Relaxed structures: P63/mmc Mg(0001) on Pnma SrRuO3(010)

14 cells of Mg(0001) on 4 of SrRuO3(010), with [1-100] along [100]; the film is strained by +1.7% and +1.3% in the plane and −0.6% along its normal. The learned potential PET-MAD placed the film on the substrate, for up to three pairs of terminations. DFT then relaxed up to 6 Å on each side of the interface, with the rest of the substrate held and the rest of the film rigid, and the same atoms of each slab alone.

The interface (Mg70O72Ru24Sr24), relaxed in r2SCAN+rVV10:
190
Lattice="5.5315 0 0 0 22.2725 0 0 0 35.84" pbc="T T F"
Sr 2.642 0.018 6.974
Sr 5.408 2.766 6.974
O 2.786 3.092 6.974
O 0.02 5.261 6.974
Sr 2.642 5.587 6.974
Sr 5.408 8.334 6.974
O 2.786 8.66 6.974
O 0.02 10.829 6.974
Sr 2.642 11.155 6.974
Sr 5.408 13.902 6.974
O 2.786 14.228 6.974
O 0.02 16.397 6.974
Sr 2.642 16.723 6.974
Sr 5.408 19.47 6.974
O 2.786 19.796 6.974
O 0.02 21.965 6.974
O 3.987 1.23 8.711
O 1.221 1.554 8.711
O 3.987 6.798 8.711
O 1.221 7.122 8.711
O 3.987 12.367 8.711
O 1.221 12.69 8.711
O 3.987 17.935 8.711
O 1.221 18.258 8.711
Ru 0 0 8.937
Ru 2.766 2.784 8.937
Ru 0 5.568 8.937
Ru 2.766 8.352 8.937
Ru 0 11.136 8.937
Ru 2.766 13.92 8.937
Ru 0 16.704 8.937
Ru 2.766 19.488 8.937
O 4.31 4.014 9.162
O 1.545 4.338 9.162
O 4.31 9.582 9.162
O 1.545 9.906 9.162
O 4.31 15.15 9.162
O 1.545 15.474 9.162
O 4.31 20.719 9.162
O 1.545 21.042 9.162
O 5.511 0.307 10.899
O 2.745 2.477 10.899
Sr 0.124 2.802 10.899
Sr 2.889 5.55 10.899
O 5.511 5.876 10.899
O 2.745 8.045 10.899
Sr 0.124 8.37 10.899
Sr 2.889 11.118 10.899
O 5.511 11.444 10.899
O 2.745 13.613 10.899
Sr 0.124 13.939 10.899
Sr 2.889 16.686 10.899
O 5.511 17.012 10.899
O 2.745 19.181 10.899
Sr 0.124 19.507 10.899
Sr 2.889 22.254 10.899
O 4.302 4.032 12.584
O 1.517 4.331 12.598
O 4.322 9.572 12.617
O 1.543 9.923 12.613
O 4.309 15.134 12.613
O 1.555 15.484 12.616
O 4.283 20.726 12.597
O 1.536 21.025 12.585
Ru 2.763 2.806 12.868
Ru 5.52 5.575 12.872
Ru 2.763 8.374 12.869
Ru 5.525 11.135 12.874
Ru 2.76 13.921 12.874
Ru 5.528 16.683 12.869
Ru 2.755 19.483 12.873
Ru 5.529 22.25 12.869
O 4.006 1.251 13.103
O 1.24 1.533 13.101
O 3.965 6.8 13.124
O 1.21 7.138 13.08
O 3.948 12.337 13.094
O 1.183 12.719 13.094
O 3.976 17.919 13.081
O 1.199 18.257 13.123
Sr 5.389 2.831 14.716
Sr 2.622 22.228 14.721
O 2.808 3.227 14.764
O 0.024 5.291 14.793
Sr 5.407 8.342 14.788
O 2.764 8.7 14.808
O 0.029 10.828 14.789
O 2.795 14.228 14.789
O 5.53 16.355 14.807
Sr 2.641 16.714 14.787
O 2.789 19.769 14.792
O 0.04 21.829 14.762
Sr 2.579 5.657 14.868
Sr 2.597 11.204 14.873
Sr 5.363 13.852 14.873
Sr 5.344 19.4 14.869
O 4.011 1.072 16.44
O 1.246 1.71 16.427
O 1.121 7.193 16.659
O 3.921 12.311 16.654
O 1.155 12.746 16.653
O 3.886 17.861 16.653
Ru 0.154 0.135 16.864
Ru 2.921 2.648 16.861
O 3.843 6.537 16.88
Ru 2.894 8.244 16.895
Ru 0.127 16.809 16.896
O 1.079 18.515 16.875
Ru 5.517 11.142 17.017
Ru 2.751 13.914 17.017
Ru 0.001 5.574 17.084
Ru 2.766 19.478 17.085
O 4.666 9.309 17.25
O 4.626 3.68 17.295
O 1.9 15.746 17.251
O 1.856 21.375 17.294
O 1.819 10.109 17.577
O 4.585 14.948 17.58
O 1.747 4.293 17.72
O 4.507 20.76 17.723
Mg 3.332 0.192 18.148
Mg 0.571 2.586 18.141
Mg 0.71 8.484 18.187
Mg 3.474 16.575 18.185
Mg 1.657 12.059 18.616
Mg 4.424 12.998 18.616
Mg 3.524 9.975 18.751
Mg 0.758 15.083 18.755
Mg 3.527 4.002 18.92
Mg 0.758 21.05 18.919
Mg 3.861 6.856 18.952
Mg 1.094 18.2 18.95
Mg 1.145 5.449 19.284
Mg 3.907 19.604 19.286
Mg 0.007 0.645 21.197
Mg 2.772 2.143 21.204
Mg 0.166 10.191 21.208
Mg 2.931 14.869 21.21
Mg 2.852 8.545 21.39
Mg 2.972 11.715 21.375
Mg 0.206 13.344 21.375
Mg 0.083 16.515 21.39
Mg 0.058 3.718 21.453
Mg 2.938 5.383 21.541
Mg 0.094 7.108 21.482
Mg 2.857 17.951 21.484
Mg 0.172 19.676 21.542
Mg 2.825 21.34 21.453
Mg 3.824 0.599 23.962
Mg 1.058 2.189 23.962
Mg 3.824 3.78 23.962
Mg 1.058 5.371 23.962
Mg 3.824 6.962 23.962
Mg 1.058 8.553 23.962
Mg 3.824 10.144 23.962
Mg 1.058 11.735 23.962
Mg 3.824 13.326 23.962
Mg 1.058 14.917 23.962
Mg 3.824 16.508 23.962
Mg 1.058 18.098 23.962
Mg 3.824 19.689 23.962
Mg 1.058 21.28 23.962
Mg 0.133 0.595 26.541
Mg 2.899 2.186 26.541
Mg 0.133 3.777 26.541
Mg 2.899 5.368 26.541
Mg 0.133 6.959 26.541
Mg 2.899 8.55 26.541
Mg 0.133 10.141 26.541
Mg 2.899 11.732 26.541
Mg 0.133 13.322 26.541
Mg 2.899 14.913 26.541
Mg 0.133 16.504 26.541
Mg 2.899 18.095 26.541
Mg 0.133 19.686 26.541
Mg 2.899 21.277 26.541
Mg 3.824 0.598 29.139
Mg 1.058 2.189 29.139
Mg 3.824 3.78 29.139
Mg 1.058 5.371 29.139
Mg 3.824 6.962 29.139
Mg 1.058 8.553 29.139
Mg 3.824 10.144 29.139
Mg 1.058 11.735 29.139
Mg 3.824 13.325 29.139
Mg 1.058 14.916 29.139
Mg 3.824 16.507 29.139
Mg 1.058 18.098 29.139
Mg 3.824 19.689 29.139
Mg 1.058 21.28 29.139

The strained slab of P63/mmc Mg(0001) alone (Mg70), relaxed in r2SCAN+rVV10:
70
Lattice="5.5315 0 0 0 22.2725 0 0 0 24" pbc="T T F"
Mg 3.92 0.596 6.825
Mg 1.153 2.186 6.829
Mg 3.919 3.778 6.827
Mg 1.153 5.368 6.827
Mg 3.918 6.958 6.826
Mg 1.153 8.551 6.829
Mg 3.92 10.142 6.827
Mg 1.153 11.734 6.828
Mg 3.922 13.323 6.826
Mg 1.156 14.916 6.827
Mg 3.921 16.504 6.828
Mg 1.155 18.095 6.832
Mg 3.92 19.688 6.829
Mg 1.153 21.277 6.827
Mg 0.227 0.598 9.425
Mg 2.996 2.189 9.424
Mg 0.23 3.781 9.425
Mg 2.993 5.372 9.423
Mg 0.228 6.962 9.424
Mg 2.996 8.554 9.423
Mg 0.23 10.146 9.425
Mg 2.995 11.735 9.424
Mg 0.23 13.328 9.423
Mg 2.995 14.916 9.424
Mg 0.23 16.508 9.426
Mg 2.999 18.097 9.425
Mg 0.232 19.689 9.427
Mg 2.994 21.28 9.423
Mg 3.919 0.595 11.998
Mg 1.153 2.186 11.998
Mg 3.919 3.777 11.998
Mg 1.153 5.368 11.998
Mg 3.919 6.959 11.998
Mg 1.153 8.55 11.998
Mg 3.919 10.14 11.998
Mg 1.153 11.731 11.998
Mg 3.919 13.322 11.998
Mg 1.153 14.913 11.998
Mg 3.919 16.504 11.998
Mg 1.153 18.095 11.998
Mg 3.919 19.686 11.998
Mg 1.153 21.277 11.998
Mg 0.229 0.592 14.578
Mg 2.994 2.183 14.578
Mg 0.229 3.774 14.578
Mg 2.994 5.364 14.578
Mg 0.229 6.955 14.578
Mg 2.994 8.546 14.578
Mg 0.229 10.137 14.578
Mg 2.994 11.728 14.578
Mg 0.229 13.319 14.578
Mg 2.994 14.91 14.578
Mg 0.229 16.501 14.578
Mg 2.994 18.092 14.578
Mg 0.229 19.683 14.578
Mg 2.994 21.273 14.578
Mg 3.919 0.595 17.175
Mg 1.153 2.186 17.175
Mg 3.919 3.777 17.175
Mg 1.153 5.368 17.175
Mg 3.919 6.958 17.175
Mg 1.153 8.549 17.175
Mg 3.919 10.14 17.175
Mg 1.153 11.731 17.175
Mg 3.919 13.322 17.175
Mg 1.153 14.913 17.175
Mg 3.919 16.504 17.175
Mg 1.153 18.095 17.175
Mg 3.919 19.686 17.175
Mg 1.153 21.276 17.175
